Relaxed surfaces of BaThGaTiN3 (Cmcm)

Miller indices refer to the conventional cell with roughly a = 4.0 Å, b = 29.8 Å, c = 4.1 Å. A slab's termination, or an adsorbate's site, needn't be the most stable one. Unless it was free, the lattice is the bulk crystal's, which may come from another functional.

A (010) slab (2 Ba, 2 Ga, 6 N, 2 Th and 2 Ti atoms), relaxed in r2SCAN:
14
Lattice="3.9944 0 0 0 4.1605 0 0 0 28.2763" pbc="T T F"
Ba 0 1.04 7.896
N 1.997 3.12 8.042
Ti 1.997 3.12 9.823
N 1.997 1.04 10.345
N 0 3.12 10.466
Th 0 1.04 11.561
Ga 1.997 3.12 13.574
Ga 1.997 1.04 14.702
Th 0 3.12 16.715
N 0 1.04 17.811
N 1.997 3.12 17.931
Ti 1.997 1.04 18.453
N 1.997 1.04 20.234
Ba 0 3.12 20.381

A (010) slab with Ba2N6Th2Ti2 beyond the crystal's formula (4 Ba, 2 Ga, 12 N, 4 Th and 4 Ti atoms), relaxed in r2SCAN:
26
Lattice="3.9944 0 0 0 4.1605 0 0 0 41.0813" pbc="T T F"
Th 0 3.12 7.985
N 0 1.04 8.999
N 1.997 3.12 9.118
Ti 1.997 1.04 9.697
N 1.997 1.04 11.468
Ba 0 3.12 11.743
Ba 1.997 1.04 14.481
N 0 3.12 14.477
Ti 0 3.12 16.302
N 0 1.04 16.8
N 1.997 3.12 16.892
Th 1.997 1.04 18.054
Ga 0 3.12 19.957
Ga 0 1.04 21.125
Th 1.997 3.12 23.027
N 1.997 1.04 24.189
N 0 3.12 24.281
Ti 0 1.04 24.78
N 0 1.04 26.605
Ba 1.997 3.12 26.601
Ba 0 1.04 29.339
N 1.997 3.12 29.613
Ti 1.997 3.12 31.384
N 1.997 1.04 31.963
N 0 3.12 32.083
Th 0 1.04 33.096
